Relaxed structures: amorphous As42Ge21Se37

A learned potential made each cell by melting and quenching, and DFT then relaxed it at 0 K.

A cell of the glass, with its volume free (As42Ge21Se37), relaxed in r2SCAN+rVV10:
100
Lattice="13.9819 0 0 0 13.9819 0 0 0 13.9819" pbc="T T T"
As 5.512 0.822 0.03
As 11.828 3.628 0.1
As 8.252 11.99 0.343
Se 5.114 11.653 0.49
As 3.085 0.92 0.682
Se 13.709 9.571 1.079
Ge 10.49 11.98 1.328
As 6.855 4.501 1.357
As 3.53 3.16 1.647
Ge 12.976 6.24 1.807
Se 1.509 6.25 1.857
As 7.284 8.276 1.894
As 8.26 2.512 1.953
Se 10.803 0.24 2.083
As 6.632 0.667 2.217
Ge 7.879 10.646 2.39
As 12.002 3.944 2.523
Se 10.068 5.456 2.625
Ge 4.573 10.619 2.601
As 4.926 8.175 2.697
Ge 2.49 13.707 2.85
Se 0.132 0.142 3.018
Se 2.367 11.324 3.011
Se 10.104 10.697 3.292
As 5.019 2.061 3.466
Se 1.072 3.293 3.845
As 2.318 5.352 3.869
Se 6.291 11.612 3.94
Se 12.803 7.349 4.168
Se 8.678 2.534 4.335
As 7.297 6.395 4.614
As 3.716 0.507 4.849
Ge 10.766 6.032 4.788
As 5.754 8.319 5.051
Ge 6.527 2.869 5.29
Ge 0.884 6.684 5.374
Ge 13.704 13.719 5.353
Se 11.337 13.803 5.534
As 2.339 2.459 5.719
Se 9.143 7.505 5.725
Se 2.238 8.637 5.834
As 12.624 10.311 6.127
As 0.714 11.617 6.13
Se 11.283 4.201 6.175
Se 8.886 11.295 6.188
As 6.201 5.004 6.375
As 4.065 7.025 6.358
Se 0.498 1.456 6.842
As 11.004 11.954 7.044
Se 6.325 1.271 7.173
Se 0.517 5.509 7.411
As 4.454 11.115 7.489
As 12.144 5.985 7.592
As 8.089 4.885 7.929
As 3.143 13.077 7.958
As 13.085 8.993 8.177
Se 5.172 7.976 8.328
As 8.053 10.519 8.338
As 6.357 12.312 8.352
Se 9.831 1.165 8.537
As 0.821 12.341 8.492
Ge 7.872 2.51 8.69
Se 3.371 3.57 8.976
Se 10.897 9.331 9.096
As 1.186 10.011 9.189
Ge 4.81 1.759 9.357
Ge 6.639 6.301 9.386
Ge 10.063 11.621 9.557
As 12.411 4.723 9.784
As 3.693 13.802 10.312
Se 8.462 7.442 10.493
Ge 10.755 1.798 10.664
Se 6.758 2.113 10.733
Se 10.244 4.158 10.696
As 13.163 1.078 10.786
Se 4.797 10.332 10.846
As 5.765 12.547 10.798
Se 12.647 6.836 10.883
Se 5.522 5.572 11.342
Ge 2.71 3.41 11.445
As 0.146 3.248 11.549
Se 2.325 5.891 11.548
Ge 0.48 10.416 11.507
Se 12.325 11.455 11.806
Se 9.469 0.753 12.41
Ge 7.326 6.679 12.449
As 0.21 6.104 12.642
Se 1.864 12.078 12.586
As 8.512 10.092 12.727
Ge 3.672 10.603 12.898
Ge 0.747 8.545 13.129
As 13.414 0.402 13.17
Se 8.527 4.974 13.646
As 6.573 8.749 13.57
Se 3.067 8.492 13.728
Se 10.257 8.719 13.692
Ge 11.24 1.237 13.947
As 5.217 3.329 13.879
Ge 11.864 10.481 13.939
As 0.169 2.688 13.962

A cell of the glass, with its volume free (As42Ge21Se37), relaxed in r2SCAN+rVV10:
100
Lattice="14.0117 0 0 0 14.0117 0 0 0 14.0117" pbc="T T T"
As 12.156 1.176 0.065
Se 4.524 2.127 0.24
As 1.783 4.614 0.23
Se 12.178 5.415 0.429
As 3.921 5.967 0.657
As 6.475 7.765 0.682
As 3.915 12.361 0.985
As 0.332 0.705 1.159
Ge 5.536 4.101 1.156
Ge 8.598 1.471 1.523
Se 10.581 0.015 1.581
As 13.562 12.471 1.772
Ge 4.897 0.458 1.895
As 0.026 5.261 1.926
Ge 7.244 12.022 2.213
As 8.167 7.272 2.323
As 0.57 7.647 2.421
As 12.27 8.45 2.443
Se 9.678 3.423 2.502
As 5.106 10.765 2.463
Se 3.812 6.864 2.874
Se 9.287 11.031 3.022
Se 1.342 11.402 3.001
As 7.042 0.309 3.133
Se 13.838 1.879 3.139
Se 3.152 1.127 3.4
Ge 8.052 4.926 3.446
Se 5.952 3.74 3.477
As 11.003 6.724 3.691
Ge 11.512 1.357 3.93
As 2.521 5.234 4.121
Se 6.883 8.083 4.226
As 12.309 10.158 4.306
Ge 2.628 13.014 4.264
Se 4.661 11.843 4.6
As 0.922 7.053 4.798
Ge 8.485 9.715 4.833
As 10.684 8.587 5.286
Ge 12.661 6.091 5.403
Se 12.308 3.668 5.464
Se 12.266 13.505 5.47
Se 8.587 5.279 5.84
As 0.169 9.839 5.883
Se 3.928 5.275 6.088
Se 8.999 1.578 6.271
Ge 10.184 3.631 6.545
Se 7.361 11.007 6.468
Se 1.889 13.347 6.474
Se 4.714 8.75 6.796
Ge 10.531 13.857 6.968
As 2.661 11.157 7.22
As 11.484 7.354 7.281
As 1.715 3.361 7.375
As 3.038 7.136 7.394
As 12.893 10.998 7.699
Ge 9.061 12.067 7.801
As 13.493 8.607 7.894
Se 0.01 1.754 8.175
Se 0.473 5.296 8.257
As 4.742 11.815 8.353
Se 4.321 1.339 8.464
As 6.141 8.015 8.68
Se 10.644 4.113 8.838
As 5.042 4.523 8.795
Ge 0.964 11.474 8.993
Se 11.478 0.27 9.141
Ge 12.98 3.635 9.134
As 9.523 10.09 9.221
As 7.619 13.343 9.348
As 3.078 3.148 9.443
As 4.204 6.705 9.611
Ge 3.788 13.479 9.848
Ge 5.691 10.127 9.911
As 1.402 13.435 10.471
Ge 9.609 0.009 10.645
Se 6.383 3.616 10.593
As 11.439 10.866 10.567
As 7.789 11.203 10.633
Se 1.256 9.813 10.683
Se 11.982 7.022 10.811
Se 7.88 6.838 11.128
Se 13.179 3.4 11.491
Se 5.239 13.835 11.724
Se 9.653 2.089 11.88
As 6.198 5.428 12.14
Se 4.791 9.787 12.139
As 1.998 11.633 12.106
Ge 11.559 8.985 12.161
Ge 13.197 5.643 12.294
As 10.426 12.338 12.294
As 12.573 13.513 12.287
Se 1.424 6.327 12.585
As 7.835 8.637 12.811
Ge 5.402 11.908 13.122
As 7.65 1.945 13.236
Ge 13.908 11.777 13.44
Se 13.408 9.444 13.587
As 7.654 4.4 13.882
Se 10.006 8.475 13.879
Se 7.671 11.982 13.87

A cell of the glass, with its volume free (As42Ge21Se37), relaxed in r2SCAN+rVV10:
100
Lattice="14.0642 0 0 0 14.0642 0 0 0 14.0642" pbc="T T T"
Se 7.27 3.07 0.127
Ge 11.995 4.03 0.121
Se 10.992 1.917 0.276
As 0.904 2.049 0.324
Ge 1.652 5.903 0.435
Se 7.961 13.066 0.564
As 13.246 11.646 0.845
As 3.215 2.726 0.901
As 12.585 7.659 0.901
Se 7.102 7.002 0.95
Se 10.35 5.406 1.098
Ge 7.481 9.371 1.055
Ge 6.545 0.93 1.307
Ge 9.24 3.238 1.316
As 0.126 4.122 1.323
Se 5.249 10.273 1.57
Se 2.384 12.715 1.651
As 12.113 9.801 2.048
Se 3.293 6.242 2.143
Se 12.049 13.183 2.292
Ge 4.813 12.82 2.475
Se 2.971 1.562 3.046
Se 8.908 9.615 2.979
As 1.723 9.762 3.307
Se 7.995 0.792 3.397
As 9.101 2.858 3.724
Ge 0.55 4.17 3.75
Se 7.428 4.649 3.93
Se 13.848 6.443 3.906
Ge 2.009 7.373 3.879
Se 5.431 8.07 4.217
As 13.425 9.825 4.156
Se 12.958 2.656 4.429
As 2.91 3.579 4.414
Ge 12.845 12.27 4.356
Ge 7.493 9.127 4.845
Se 4.167 12.63 4.795
As 0.882 13.373 4.853
Ge 2.831 10.759 5.32
Se 7.293 11.389 5.579
Ge 0.228 1.385 5.954
As 2.72 6.423 6.047
As 10.775 7.328 6.002
Se 11.113 12.548 5.998
Ge 8.166 5.358 6.106
Se 10.511 4.898 6.223
As 6.781 2.147 6.516
Se 2.259 2.537 6.461
As 4.915 7.515 6.532
As 8.415 7.754 6.685
Se 1.206 11.861 6.704
As 9.16 1.512 6.772
As 1.056 7.908 7.182
As 3.997 9.666 7.214
As 13.539 5.985 7.29
Ge 5.79 11.35 7.505
As 6.696 4.25 7.745
As 12.658 13.015 7.829
Se 12.905 1.349 7.879
As 8.442 13.288 8.03
As 4.315 13.413 8.028
As 11.62 7.286 8.324
Ge 6.429 0.647 8.394
Se 12.339 9.61 8.418
As 9.911 2.258 9.01
Se 0.691 4.928 9.078
Se 7.173 11.092 9.365
As 1.368 7.24 9.575
As 8.064 3.751 9.736
Se 3.793 7.056 9.729
Se 1.667 10.126 9.72
Se 4.577 3.167 9.941
Ge 11.27 12.832 9.896
As 3.979 9.487 9.962
As 10.654 10.382 10.021
As 9.235 0.096 10.199
Se 8.932 7.584 10.22
Se 1.18 1.906 10.482
As 6.592 1.964 10.532
As 4.348 13.215 10.473
Ge 3.467 1.446 11.12
As 7.077 8.53 11.482
Se 2.053 12.784 11.684
Se 12.727 13.329 11.748
As 12.163 9.809 11.92
Se 12.855 4.549 12.013
As 9.911 6.447 12.138
Ge 1.389 10.402 12.185
Ge 0.868 3.364 12.305
Se 2.666 4.984 12.538
As 7.096 12.238 12.548
Se 3.767 9.391 12.56
As 7.462 6.423 12.749
As 8.379 10.149 12.892
As 11.462 11.82 13.172
As 4.486 1.239 13.434
As 10.745 8.448 13.439
Ge 5.008 11.283 13.442
Ge 3.387 13.116 13.662
Se 0.671 7.995 13.929

A cell of the glass, with its volume free (As42Ge21Se37), relaxed in r2SCAN+rVV10:
100
Lattice="13.8918 0 0 0 13.8918 0 0 0 13.8918" pbc="T T T"
As 8.299 5.881 0.257
Se 7.225 8 0.324
As 11.636 13.061 0.517
As 2.178 3.501 0.581
As 8.095 11.711 0.671
Ge 10.597 6.475 0.882
As 4.435 6.198 1.098
As 13.401 8.416 1.089
As 4.508 3.732 1.368
Se 5.082 9.726 1.772
Se 7.268 1.42 1.874
As 1.132 6.633 1.856
As 10.263 11.494 1.914
Se 11.372 4.492 2.005
Se 4.321 13.35 2.012
As 9.646 1.217 2.309
Se 13.344 13.45 2.266
As 0.845 4.271 2.627
As 3.359 11.211 2.611
Ge 6.646 12.931 2.654
Se 10.439 7.881 2.817
As 3.452 6.98 3.26
As 9.667 13.052 3.724
Ge 10.461 5.744 3.841
Ge 5.634 9.118 4.041
As 2.75 4.773 4.157
Se 7.754 10.232 4.203
Ge 11.989 13.771 4.235
Se 5.851 6.803 4.255
Ge 9.54 2.438 4.407
As 8.354 4.589 4.45
As 4.526 1.658 4.837
As 2.022 1.696 4.873
Se 11.841 2.135 5.049
As 3.981 10.763 5.013
As 1.892 13.082 5.106
Se 1.893 9.546 5.182
As 13.533 6.952 5.301
As 13.471 12.133 5.334
Se 11.011 9.921 5.47
Se 7.999 1.121 5.679
As 0.928 4.89 5.867
Se 11.552 5.739 5.9
As 4.927 3.64 6.291
Ge 8.785 10 6.337
Se 4.962 13.803 6.454
Se 8.604 4.609 6.858
Se 8.228 7.799 7.054
Ge 7.091 2.761 7.201
As 3.648 7.272 7.248
As 1.666 1.71 7.333
Se 8.129 12.093 7.329
As 2.779 13.385 7.412
As 13.691 8.02 7.543
As 1.988 9.139 7.556
Ge 12.119 9.951 7.56
Se 13.091 12.13 7.718
Ge 2.288 5.317 7.898
Se 12.847 3.131 8.082
As 3.494 3.163 8.242
Se 4.548 11.097 8.652
As 9.829 1.244 8.891
Se 11.199 5.75 9.117
Ge 9.557 7.51 9.078
As 6.394 9.683 9.231
As 9.528 12.658 9.226
Ge 4.873 7.694 9.343
Se 10.688 9.63 9.483
As 7.695 2.36 9.605
As 6.187 5.659 9.717
Ge 13.025 7.263 9.944
Ge 13.805 3.422 10.101
Se 1.113 5.58 10.074
As 6.019 0.641 10.228
Se 1.05 11.207 10.455
Ge 3.316 10.508 10.643
Se 12.595 13.784 10.672
Se 1.764 2.078 10.889
As 7.824 7.18 10.873
Ge 7.723 12.809 10.897
Se 3.297 8.171 11.065
As 10.768 1.377 11.229
Se 4.67 5.062 11.502
As 6.654 10.646 11.528
As 11.969 3.551 11.76
Se 9.134 5.495 11.895
Ge 0.256 0.841 12.223
Se 4.561 11.555 12.399
Se 5.6 1.25 12.543
Ge 0.592 11.212 12.815
As 8.988 13.319 12.931
Ge 8.564 9.665 13.015
Ge 5.976 3.837 13.162
Se 12.188 7.297 13.177
Se 12.179 10.985 13.245
Ge 7.969 1.727 13.332
Se 12.933 2.386 13.606
Se 1.577 13.255 13.565
As 2.282 5.898 13.703
Se 1.497 9.24 13.824

A cell of the glass, with its volume free (As42Ge21Se37), relaxed in r2SCAN+rVV10:
100
Lattice="13.9793 0 0 0 13.9793 0 0 0 13.9793" pbc="T T T"
As 6.243 8.999 0.157
Se 2.178 9.284 0.24
Se 0.168 12.277 0.211
As 4.04 2.736 0.327
Ge 2.745 6.97 0.46
Se 0.468 6.146 0.602
Se 12.61 1.739 0.691
Ge 10.458 2.772 0.839
Ge 0.001 8.495 0.806
Ge 12.161 13.394 1.016
Ge 3.905 0.316 1.054
Se 5.301 11.007 1.105
Ge 7.226 2.209 1.514
Se 6.863 4.599 1.503
As 10.821 5.144 1.537
As 1.787 3.315 1.909
Se 3.975 6.397 2.39
As 1.817 0.907 2.523
Se 9.26 1.649 2.559
Se 5.814 0.663 2.723
Se 8.524 11.77 2.863
As 8.711 5.128 2.965
As 8.832 7.679 3.017
Se 13.467 8.946 3.066
Se 11.97 13.268 3.363
Ge 13.93 3.717 3.577
Se 11.693 4.507 3.7
As 10.716 11.226 3.729
As 0.66 6.946 3.902
As 6.601 8.386 3.856
As 3.013 7.726 4.181
Ge 4.774 2.461 4.32
As 2.374 4.121 4.644
Ge 7.37 10.597 4.587
Se 2.933 0.718 4.668
Se 10.192 7.832 4.994
Se 13.466 2.004 5.197
As 5.656 5.474 5.248
Se 5.575 11.994 5.332
As 8.842 0.007 5.707
As 3.326 5.977 5.981
As 10.354 12.058 6.042
Ge 13.233 11.024 6.136
As 1.623 2.359 6.208
Se 13.936 7.212 6.172
As 6.433 7.608 6.179
Se 9.03 4.427 6.395
Se 5.952 1.834 6.457
Ge 8.744 6.799 6.616
Se 1.675 10.559 6.567
As 8.52 10.595 6.752
Ge 6.712 4.02 6.938
As 7.151 12.691 7.045
As 1.628 8.392 7.548
Se 9.798 1.169 7.642
Se 13.275 13.282 7.641
Se 11.986 9.703 7.784
As 0.311 4.324 8.015
As 2.787 13.574 8.349
As 12.206 5.577 8.552
Se 5.263 10.459 8.758
Se 9.276 7.442 8.861
Ge 11.203 13.669 8.872
As 2.125 5.404 9.038
Ge 13.738 8.915 9.119
As 3.153 1.993 9.197
As 6.764 4.14 9.413
Se 5.53 6.181 9.438
Ge 0.756 12.826 9.506
Ge 4.349 12.367 9.8
As 0.816 2.526 9.902
Se 10.03 11.833 9.907
As 11.059 3.927 9.997
Ge 8.899 5.35 10.016
Se 6.017 0.062 10.147
As 12.846 7.035 10.448
As 6.796 9.816 10.539
As 0.891 10.586 10.607
As 11.827 0.819 10.994
As 1.18 6.373 11.036
As 0.25 0.508 11.246
As 4.195 1.159 11.331
Ge 5.879 6.718 11.725
Ge 11.277 12.559 11.808
Ge 0.598 4.091 11.867
As 5.005 8.961 11.994
As 7.473 11.707 11.97
Se 3.554 11.777 11.993
Se 12.1 4.315 12.18
Se 8.124 5.995 12.231
As 5.552 2.94 12.335
Ge 13.165 11.069 12.349
Se 9.314 2.531 12.704
Se 4.003 5.615 12.907
As 7.289 1.338 13.197
Se 12.228 9.076 13.302
Se 8.302 9.914 13.343
As 5.471 12.588 13.301
As 1.674 2.376 13.543
Se 10.171 12.691 13.927

A cell of the glass, with its volume free (As42Ge21Se37), relaxed in r2SCAN+rVV10:
100
Lattice="13.9592 0 0 0 13.9592 0 0 0 13.9592" pbc="T T T"
As 12.045 13.155 0.037
Ge 9.393 7.257 0.206
As 9.224 3.193 0.287
Se 1.477 6.779 0.583
As 4.748 1.486 0.709
As 6.308 13.534 0.981
Se 3.659 10.379 1.293
As 11.054 2.062 1.381
As 4.983 8.431 1.638
Ge 7.26 9.366 1.623
Se 1.089 12.516 1.627
As 6.331 2.798 2.137
As 12.979 13.581 2.307
As 8.27 7.246 2.428
Ge 5.088 11.963 2.402
Se 12.89 8.536 2.635
As 12.831 4.623 2.688
Ge 0.342 6.632 2.696
Se 7.336 0.694 2.856
Se 7.087 10.999 3.332
Se 4.316 3.126 3.444
As 0.706 3.166 3.539
Se 11.925 11.892 3.672
Se 9.424 4.629 3.828
Se 3.986 13.27 4.028
Se 9.414 8.604 4.061
Se 1.911 6.856 4.492
Ge 11.607 7.745 4.495
As 10.338 13.383 4.706
As 11.376 1.692 4.835
As 11.592 5.199 4.773
Se 1.216 10.627 4.766
As 13.84 1.381 5.043
Se 6.187 6.326 5.121
Ge 1.476 4.678 5.34
Ge 5.165 4.173 5.368
Ge 3.205 11.672 5.564
Ge 8.126 5.09 5.788
Se 4.275 9.572 5.814
Se 7.019 3.033 6.32
Se 3.281 4.116 6.789
As 12.088 8.71 6.807
As 6.451 9.681 6.855
Ge 0.116 10.291 6.876
Se 6.833 12.028 6.853
Ge 11.09 12.578 6.904
Se 10.276 10.266 7.006
Se 13.833 4.747 7.137
As 13.545 12.716 7.11
As 11.159 2.316 7.293
As 13.684 2.344 7.431
Se 9.541 6.013 7.403
Se 3.014 13.262 7.375
Se 2.519 7.516 8.333
As 10.092 0.342 8.362
Ge 5.129 12.705 8.379
As 1.967 9.88 8.568
Se 5.995 5.65 9.236
Ge 8.155 6.984 9.301
As 6.137 9.485 9.341
Se 6.298 0.596 9.353
Ge 4.649 7.56 9.521
Se 13.782 13.242 9.458
Se 3.354 2.39 9.593
As 12.407 7.294 9.905
Se 8.839 11.568 9.959
As 4.413 11.081 10.105
Se 12.216 10.509 10.197
Ge 11.587 13.932 10.249
Se 8.449 3.21 10.34
As 12.036 4.943 10.333
Ge 0.998 2.149 10.415
Ge 0.544 9.868 10.66
Ge 9.575 5.287 10.803
As 10.706 8.788 10.936
Ge 7.363 13.098 10.992
As 4.016 0.707 11.169
As 0.53 7.491 11.161
As 11.9 2.057 11.494
Se 1.215 4.489 11.526
Se 3.697 7.803 11.763
As 10.422 12.334 11.768
Ge 9.54 2.078 12.108
As 4.448 4.096 12.08
Se 5.593 11.902 12.076
Se 1.509 11.449 12.167
As 5.714 2.02 12.48
Se 7.581 8.007 12.483
Se 2.026 1.133 12.678
As 12.883 4.835 12.709
As 8.766 13.849 12.846
As 10.241 5.206 13.243
As 13.379 7.248 13.316
As 2.377 3.464 13.398
Ge 5.349 7.429 13.386
As 8.227 10.193 13.373
As 10.604 9.279 13.488
As 12.837 1.532 13.699
Se 5.745 5.143 13.892
As 13.817 11.284 13.932
